Relaxed surfaces of AgCu3O4 (P-6m2)

Miller indices refer to the conventional cell with roughly a = 2.9 Å, c = 11.9 Å. A slab's termination, or an adsorbate's site, needn't be the most stable one. Unless it was free, the lattice is the bulk crystal's, which may come from another functional.

A (10-10) slab (4 Ag, 12 Cu and 16 O atoms, net moment 1.7 μB), relaxed in r2SCAN with the first 10 atoms held:
32
Lattice="2.9579 0 0 0 11.8064 0 0 0 23.7926" pbc="T T F"
Cu 0 3.075 10.615
Cu 0 8.731 10.615
Ag 1.479 0 11.469
O 1.479 2.066 11.469
O 1.479 9.741 11.469
O 0 4.106 12.323
Cu 0 5.903 12.323
O 0 7.7 12.323
Cu 1.479 3.075 13.177
Cu 1.479 8.731 13.177
O 0 4.043 7.238
O 0 7.615 7.31
Cu 0 5.827 7.403
Cu 1.479 3.091 7.983
Cu 1.479 8.588 8.045
O 0 2.081 8.755
O 0 9.675 8.771
Ag 0 11.78 8.856
O 1.479 4.119 9.884
Cu 1.479 5.886 9.923
O 1.479 7.655 9.895
Ag 0 0 13.983
O 0 2.048 13.95
O 0 9.759 13.95
Cu 1.479 5.904 14.856
O 1.479 4.09 14.984
O 1.479 7.718 14.983
Cu 0 2.973 15.74
Cu 0 8.835 15.74
Ag 1.479 0.001 16.533
O 1.479 2.068 16.533
O 1.479 9.741 16.533

A (11-20) slab (7 Ag, 21 Cu and 28 O atoms, net moment 1.2 μB), relaxed in r2SCAN:
56
Lattice="5.1232 0 0 0 11.8064 0 0 0 23.2737" pbc="T T F"
O 1.553 2.059 7.207
O 1.545 9.746 7.213
Ag 1.57 -0.001 7.283
Cu 0.009 3.056 7.327
O 3.612 4.138 7.255
O 3.604 7.681 7.259
Cu 0.002 8.752 7.329
Cu 3.648 5.907 7.467
Cu 2.563 3.07 8.61
Cu 2.555 8.739 8.614
Ag 4.195 0.001 8.693
O 4.205 2.032 8.716
O 0.925 4.132 8.745
O 0.923 7.671 8.746
O 4.194 9.778 8.721
Cu 0.89 5.902 8.795
Cu 3.425 5.902 10.138
Ag 1.669 -0.001 10.167
O 1.695 2.065 10.157
Cu 5.12 3.071 10.169
O 3.423 4.102 10.155
O 3.416 7.702 10.157
Cu 5.112 8.735 10.168
O 1.686 9.739 10.159
Ag 4.237 -0.001 11.637
O 4.257 2.066 11.637
Cu 2.557 3.075 11.637
O 0.854 4.104 11.637
Cu 0.846 5.902 11.637
O 0.846 7.698 11.637
Cu 2.55 8.73 11.637
O 4.25 9.739 11.637
Ag 1.669 -0.001 13.106
O 1.695 2.065 13.116
Cu 5.12 3.071 13.104
O 3.423 4.102 13.119
Cu 3.425 5.902 13.136
O 3.416 7.702 13.116
Cu 5.112 8.735 13.106
O 1.686 9.739 13.115
O 0.925 4.132 14.529
Cu 0.89 5.902 14.479
O 0.923 7.671 14.528
Ag 4.195 0.001 14.581
O 4.205 2.032 14.558
O 4.194 9.778 14.552
Cu 2.563 3.07 14.664
Cu 2.555 8.739 14.66
Cu 3.648 5.907 15.807
Cu 0.009 3.056 15.946
Cu 0.002 8.752 15.944
Ag 1.57 -0.001 15.991
O 3.612 4.138 16.019
O 3.604 7.681 16.015
O 1.553 2.059 16.067
O 1.545 9.746 16.06

A (20-21) slab (9 Ag, 27 Cu and 36 O atoms, net moment 5.4 μB), relaxed in r2SCAN with the first 28 atoms held:
72
Lattice="2.9579 0 0 1.4789 23.7514 0 0 0 26.8922" pbc="T T F"
O 1.479 1.409 11.224
Cu 1.479 17.146 11.214
O 1.479 18.933 11.408
Cu 2.958 14.242 11.758
O 1.479 9.039 12.052
O 2.958 3.345 12.293
Ag 1.479 11.093 12.275
Cu 2.958 19.865 12.368
Cu 2.958 5.132 12.487
O 1.479 13.147 12.498
O 2.958 6.919 12.681
Cu 1.479 2.228 13.031
O 1.479 20.777 13.325
Ag 1.479 22.83 13.548
Cu 1.479 7.852 13.641
O 2.958 15.083 13.567
O 2.958 1.133 13.771
Cu 2.958 16.87 13.76
O 2.958 18.656 13.954
Cu 1.479 13.966 14.304
O 2.958 8.763 14.599
O 1.479 3.069 14.84
Ag 2.958 10.817 14.822
Cu 1.479 19.589 14.914
Cu 1.479 4.856 15.034
O 2.958 12.87 15.044
O 1.479 6.643 15.228
Cu 2.958 1.952 15.578
O 2.958 4.141 7.226
Cu 2.958 5.897 7.551
O 2.958 7.687 7.574
Cu 1.479 3.095 7.833
O 2.958 1.993 8.418
Cu 1.479 8.501 8.457
O 2.958 15.758 8.591
Ag 1.479 23.639 8.724
Cu 2.958 17.533 8.82
O 2.958 19.327 8.802
Cu 1.479 14.703 9.232
O 2.958 9.359 9.362
Ag 2.958 11.432 9.687
Cu 1.479 20.174 9.673
O 2.958 13.514 9.834
O 1.479 3.697 9.911
Cu 1.479 5.438 10.196
O 1.479 7.204 10.247
Cu 2.958 2.558 10.48
O 2.958 21.073 10.582
Ag 2.958 23.094 11.013
Cu 2.958 8.139 11.099
O 1.479 15.379 11.121
O 2.958 20.511 15.772
Ag 2.958 22.519 16.024
O 1.479 0.81 16.206
Cu 2.958 7.621 16.198
O 1.479 14.78 16.206
Cu 1.479 16.586 16.29
O 1.479 18.367 16.634
Cu 2.958 13.586 16.865
O 1.479 8.531 17.11
Ag 1.479 10.562 17.346
O 2.958 2.649 17.493
Cu 2.958 4.455 17.478
O 1.479 12.613 17.577
Cu 2.958 19.243 17.558
O 2.958 6.259 17.722
Cu 1.479 1.419 18.081
O 1.479 20.034 18.444
Ag 1.479 22.095 18.563
O 2.958 0.404 18.737
Cu 1.479 6.844 18.81
O 2.958 7.277 19.831

A (20-21) slab (9 Ag, 27 Cu and 36 O atoms, net moment 3.5 μB), relaxed in r2SCAN with the first 28 atoms held:
72
Lattice="2.9579 0 0 1.4789 23.7514 0 0 0 26.8922" pbc="T T F"
O 1.479 1.409 11.224
Cu 1.479 17.146 11.214
O 1.479 18.933 11.408
Cu 2.958 14.242 11.758
O 1.479 9.039 12.052
O 2.958 3.345 12.293
Ag 1.479 11.093 12.275
Cu 2.958 19.865 12.368
Cu 2.958 5.132 12.487
O 1.479 13.147 12.498
O 2.958 6.919 12.681
Cu 1.479 2.228 13.031
O 1.479 20.777 13.325
Ag 1.479 22.83 13.548
Cu 1.479 7.852 13.641
O 2.958 15.083 13.567
O 2.958 1.133 13.771
Cu 2.958 16.87 13.76
O 2.958 18.656 13.954
Cu 1.479 13.966 14.304
O 2.958 8.763 14.599
O 1.479 3.069 14.84
Ag 2.958 10.817 14.822
Cu 1.479 19.589 14.914
Cu 1.479 4.856 15.034
O 2.958 12.87 15.044
O 1.479 6.643 15.228
Cu 2.958 1.952 15.578
O 2.958 4.132 7.262
Cu 2.958 5.89 7.559
O 2.958 7.677 7.585
Cu 1.479 3.088 7.88
O 2.958 1.958 8.46
Cu 1.479 8.494 8.466
O 2.958 15.727 8.569
Ag 1.479 23.596 8.704
Cu 2.958 17.501 8.813
O 2.958 19.296 8.812
Cu 1.479 14.683 9.213
O 2.958 9.361 9.369
Ag 2.958 11.433 9.685
Cu 1.479 20.15 9.681
O 2.958 13.516 9.819
O 1.479 3.696 9.907
Cu 1.479 5.442 10.164
O 1.479 7.206 10.243
Cu 2.958 2.545 10.479
O 2.958 21.066 10.581
Ag 2.958 23.09 11.009
Cu 2.958 8.141 11.1
O 1.479 15.379 11.124
O 2.958 20.52 15.799
Ag 2.958 22.546 16.051
O 1.479 0.83 16.219
Cu 2.958 7.633 16.196
O 1.479 14.795 16.21
Cu 1.479 16.605 16.269
O 1.479 18.388 16.593
Cu 2.958 13.616 16.873
O 1.479 8.555 17.101
Ag 1.479 10.592 17.346
O 2.958 2.695 17.485
Cu 2.958 4.5 17.468
Cu 2.958 19.395 17.48
O 1.479 12.647 17.584
O 2.958 6.3 17.731
Cu 1.479 1.513 18.119
O 1.479 20.191 18.377
Ag 1.479 22.239 18.596
O 2.958 0.534 18.81
Cu 1.479 6.905 18.809
O 2.958 7.357 19.823

A (21-30) slab (11 Ag, 33 Cu and 44 O atoms, net moment 1.5 μB), relaxed in r2SCAN with the first 34 atoms held:
88
Lattice="7.8258 0 0 0 11.8064 0 0 0 24.7274" pbc="T T F"
Cu 1.677 3.075 10.427
Cu 1.677 8.731 10.427
Ag 3.354 0 10.75
O 3.354 2.066 10.75
O 3.354 9.741 10.75
O 5.031 4.106 11.073
Cu 5.031 5.903 11.073
O 5.031 7.7 11.073
Cu 6.708 3.075 11.396
Cu 6.708 8.731 11.396
Ag 0.559 0 11.718
O 0.559 2.066 11.718
O 0.559 9.741 11.718
O 2.236 4.106 12.041
Cu 2.236 5.903 12.041
O 2.236 7.7 12.041
Cu 3.913 3.075 12.364
Cu 3.913 8.731 12.364
Ag 5.59 0 12.686
O 5.59 2.066 12.686
O 5.59 9.741 12.686
O 7.267 4.106 13.009
Cu 7.267 5.903 13.009
O 7.267 7.7 13.009
Cu 1.118 3.075 13.332
Cu 1.118 8.731 13.332
Ag 2.795 0 13.655
O 2.795 2.066 13.655
O 2.795 9.741 13.655
O 4.472 4.106 13.977
Cu 4.472 5.903 13.977
O 4.472 7.7 13.977
Cu 6.149 3.075 14.3
Cu 6.149 8.731 14.3
O 0.555 4.093 7.348
O 0.555 7.698 7.342
Cu 0.487 5.895 7.544
Cu 2.135 8.723 7.649
Cu 2.131 3.072 7.651
O 3.656 2.059 7.826
O 3.66 9.743 7.82
Ag 3.644 11.804 7.903
O 5.693 4.122 8.21
O 5.697 7.673 8.2
Cu 5.834 5.898 8.394
Cu 7.218 3.114 8.469
Cu 7.221 8.678 8.464
O 0.891 2.049 8.82
O 0.894 9.746 8.816
Ag 0.971 11.801 8.857
O 2.84 4.138 9.199
O 2.834 7.669 9.2
Cu 2.834 5.903 9.3
Cu 4.457 3.066 9.382
Cu 4.46 8.734 9.38
O 6.155 9.705 9.646
O 6.148 2.093 9.651
Ag 6.09 11.802 9.686
O 0.058 4.143 10.276
O 0.056 7.66 10.269
Cu 0.091 5.902 10.368
Ag 7.781 0.001 14.491
O 7.778 2.021 14.477
O 7.778 9.786 14.479
Cu 1.677 5.904 15.028
O 1.687 4.085 15.067
O 1.686 7.722 15.068
Cu 3.369 3.075 15.347
Cu 3.369 8.73 15.348
Ag 4.99 -0.001 15.574
O 4.998 2.029 15.559
O 4.998 9.776 15.561
Cu 6.92 5.904 15.761
O 6.951 4.121 15.879
O 6.949 7.688 15.877
Cu 0.619 3.033 16.264
Cu 0.617 8.775 16.264
Ag 2.149 0 16.476
O 2.159 2.063 16.544
O 2.158 9.743 16.546
Cu 4.318 5.902 16.653
O 4.221 4.132 16.861
O 4.219 7.669 16.864
Cu 5.706 3.05 17.079
Cu 5.706 8.755 17.082
Ag 7.293 0.001 17.363
O 7.277 2.1 17.421
O 7.277 9.707 17.423

A (11-20) slab (6 Ag, 18 Cu and 24 O atoms, net moment 1.2 μB), relaxed in r2SCAN:
48
Lattice="5.1232 0 0 0 11.8064 0 0 0 21.7947" pbc="T T F"
O 1.546 2.06 7.211
O 3.603 7.669 7.249
O 1.547 9.746 7.202
Ag 1.567 0 7.279
Cu 0.004 3.057 7.337
O 3.604 4.126 7.257
Cu 0.004 8.748 7.332
Cu 3.637 5.9 7.462
Cu 2.558 3.068 8.607
Cu 2.556 8.737 8.602
O 4.201 2.031 8.725
O 0.923 4.137 8.749
O 0.914 7.676 8.747
O 4.204 9.772 8.718
Ag 4.193 11.805 8.696
Cu 0.897 5.906 8.801
O 1.688 2.068 10.148
O 3.421 4.104 10.147
Cu 3.423 5.906 10.143
O 3.417 7.708 10.144
O 1.686 9.742 10.149
Ag 1.663 0.002 10.161
Cu 5.117 3.071 10.186
Cu 5.114 8.738 10.189
Ag 4.225 0.002 11.634
O 4.25 2.068 11.647
Cu 2.555 3.071 11.608
O 0.86 4.104 11.647
Cu 2.552 8.738 11.606
O 4.247 9.742 11.646
Cu 0.861 5.906 11.652
O 0.856 7.708 11.65
O 3.484 4.137 13.046
Cu 3.458 5.906 12.994
O 3.475 7.676 13.047
O 1.639 2.031 13.07
O 1.642 9.772 13.077
Ag 1.631 11.805 13.098
Cu 5.12 3.068 13.188
Cu 5.118 8.737 13.193
Cu 1.076 5.9 14.333
Ag 4.129 0 14.516
Cu 2.566 3.057 14.458
O 1.042 4.126 14.538
O 1.042 7.669 14.546
Cu 2.566 8.748 14.463
O 4.107 2.06 14.584
O 4.109 9.746 14.593

A (11-20) slab with F added as an adsorbate (12 Ag, 36 Cu, 1 F and 48 O atoms, net moment 0.2 μB), relaxed in r2SCAN with the first 48 atoms held:
97
Lattice="10.2464 0 0 0 11.8064 0 0 0 21.7947" pbc="T T F"
Ag 1.567 0 6.029
Ag 6.69 0 6.029
O 1.546 2.06 5.961
O 6.669 2.06 5.961
O 3.604 4.126 6.007
O 8.727 4.126 6.007
O 3.603 7.669 5.999
O 8.726 7.669 5.999
O 1.547 9.746 5.952
O 6.671 9.746 5.952
Cu 0.004 3.057 6.087
Cu 5.127 3.057 6.087
Cu 0.004 8.748 6.082
Cu 5.127 8.748 6.082
Cu 3.637 5.9 6.212
Cu 8.76 5.9 6.212
Cu 2.558 3.068 7.357
Cu 7.681 3.068 7.357
Cu 2.556 8.737 7.352
Cu 7.68 8.737 7.352
Ag 4.193 11.805 7.446
Ag 9.316 11.805 7.446
O 4.201 2.031 7.475
O 9.324 2.031 7.475
O 0.923 4.137 7.499
O 6.046 4.137 7.499
O 0.914 7.676 7.497
O 6.037 7.676 7.497
O 4.204 9.772 7.468
O 9.327 9.772 7.468
Cu 0.897 5.906 7.551
Cu 6.02 5.906 7.551
Ag 1.663 0.002 8.911
Ag 6.786 0.002 8.911
O 1.688 2.068 8.898
O 6.811 2.068 8.898
Cu 5.117 3.071 8.936
Cu 10.24 3.071 8.936
O 3.421 4.104 8.897
O 8.544 4.104 8.897
Cu 3.423 5.906 8.893
Cu 8.546 5.906 8.893
O 3.417 7.708 8.894
O 8.541 7.708 8.894
Cu 5.114 8.738 8.939
Cu 10.237 8.738 8.939
O 1.686 9.742 8.899
O 6.809 9.742 8.899
Cu 0.937 5.957 10.294
O 0.93 7.755 10.334
Cu 2.48 8.747 10.33
O 4.083 9.75 10.332
Ag 4.141 0.022 10.377
Ag 9.348 0.038 10.409
O 4.239 2.093 10.405
O 9.337 2.119 10.421
Cu 2.53 3.05 10.363
Cu 7.67 3.136 10.362
O 0.873 4.14 10.353
O 5.952 4.156 10.376
Cu 5.934 5.958 10.396
O 5.972 7.756 10.436
Cu 7.711 8.806 10.418
O 9.36 9.803 10.351
O 1.541 1.941 11.654
Ag 6.647 0.103 11.816
O 6.752 2.136 11.838
O 8.668 4.327 11.805
Cu 3.329 5.941 11.818
O 3.309 7.762 11.813
O 6.609 9.873 11.771
Cu 0.024 3.118 11.885
Cu 5.114 3.16 11.897
O 3.396 4.133 11.925
Cu 8.69 6.105 11.942
Cu 4.983 8.821 11.859
O 8.621 7.879 12.133
Ag 1.316 0.071 12.471
Cu 1.041 5.886 12.929
Cu 6.073 6.048 13.033
Cu 2.374 8.851 13.012
Cu 9.94 8.929 12.981
Cu 7.682 3.297 13.148
O 3.857 9.914 13.097
Ag 3.984 0.159 13.209
O 1.062 4.127 13.204
O 6.162 4.283 13.215
O 1.001 7.647 13.209
O 4.203 2.203 13.302
O 9.158 2.293 13.317
Cu 2.62 3.119 13.29
O 5.843 7.795 13.299
Ag 8.937 0.28 13.436
Cu 7.25 8.967 13.362
O 1.087 10.062 13.485
O 8.671 10.068 13.643
F 1.956 1.944 14.465

A (11-20) slab (12 Ag, 36 Cu and 48 O atoms, net moment 1.4 μB), relaxed in r2SCAN with the first 48 atoms held:
96
Lattice="10.2464 0 0 0 11.8064 0 0 0 21.7947" pbc="T T F"
Ag 1.567 0 6.029
Ag 6.69 0 6.029
O 1.546 2.06 5.961
O 6.669 2.06 5.961
O 3.604 4.126 6.007
O 8.727 4.126 6.007
O 3.603 7.669 5.999
O 8.726 7.669 5.999
O 1.547 9.746 5.952
O 6.671 9.746 5.952
Cu 0.004 3.057 6.087
Cu 5.127 3.057 6.087
Cu 0.004 8.748 6.082
Cu 5.127 8.748 6.082
Cu 3.637 5.9 6.212
Cu 8.76 5.9 6.212
Cu 2.558 3.068 7.357
Cu 7.681 3.068 7.357
Cu 2.556 8.737 7.352
Cu 7.68 8.737 7.352
Ag 4.193 11.805 7.446
Ag 9.316 11.805 7.446
O 4.201 2.031 7.475
O 9.324 2.031 7.475
O 0.923 4.137 7.499
O 6.046 4.137 7.499
O 0.914 7.676 7.497
O 6.037 7.676 7.497
O 4.204 9.772 7.468
O 9.327 9.772 7.468
Cu 0.897 5.906 7.551
Cu 6.02 5.906 7.551
Ag 1.663 0.002 8.911
Ag 6.786 0.002 8.911
O 1.688 2.068 8.898
O 6.811 2.068 8.898
Cu 5.117 3.071 8.936
Cu 10.24 3.071 8.936
O 3.421 4.104 8.897
O 8.544 4.104 8.897
Cu 3.423 5.906 8.893
Cu 8.546 5.906 8.893
O 3.417 7.708 8.894
O 8.541 7.708 8.894
Cu 5.114 8.738 8.939
Cu 10.237 8.738 8.939
O 1.686 9.742 8.899
O 6.809 9.742 8.899
Cu 0.929 5.962 10.309
O 0.93 7.761 10.335
Cu 2.479 8.76 10.325
O 4.086 9.757 10.326
O 9.358 9.805 10.35
Ag 4.143 0.025 10.36
Ag 9.341 0.037 10.399
O 4.235 2.092 10.407
O 9.349 2.113 10.427
Cu 2.538 3.079 10.358
Cu 7.665 3.128 10.368
O 0.862 4.143 10.368
O 5.965 4.146 10.369
Cu 5.94 5.949 10.394
O 5.971 7.751 10.433
Cu 7.712 8.801 10.416
Cu 3.358 5.986 11.713
Ag 6.645 0.092 11.813
O 1.582 2.013 11.814
O 6.737 2.124 11.849
O 3.45 4.208 11.766
O 8.629 4.32 11.799
O 3.304 7.79 11.794
O 6.617 9.862 11.768
Cu 5.081 3.144 11.913
Cu 10.23 3.146 11.91
Cu 8.692 6.099 11.931
Cu 4.989 8.817 11.853
O 8.628 7.871 12.135
Ag 1.318 0.035 12.396
Cu 1.006 5.898 12.95
Cu 6.051 6.025 13.038
Cu 2.379 8.855 13.013
Cu 9.939 8.926 12.981
O 3.881 9.896 13.109
Ag 4.007 0.129 13.185
Cu 2.532 3.103 13.184
Cu 7.65 3.277 13.161
O 6.126 4.259 13.227
O 1.005 7.655 13.209
O 4.099 2.167 13.335
O 9.143 2.286 13.343
O 1.005 4.147 13.264
O 5.844 7.775 13.291
Ag 8.93 0.265 13.424
Cu 7.249 8.95 13.358
O 1.082 10.067 13.477
O 8.666 10.054 13.645
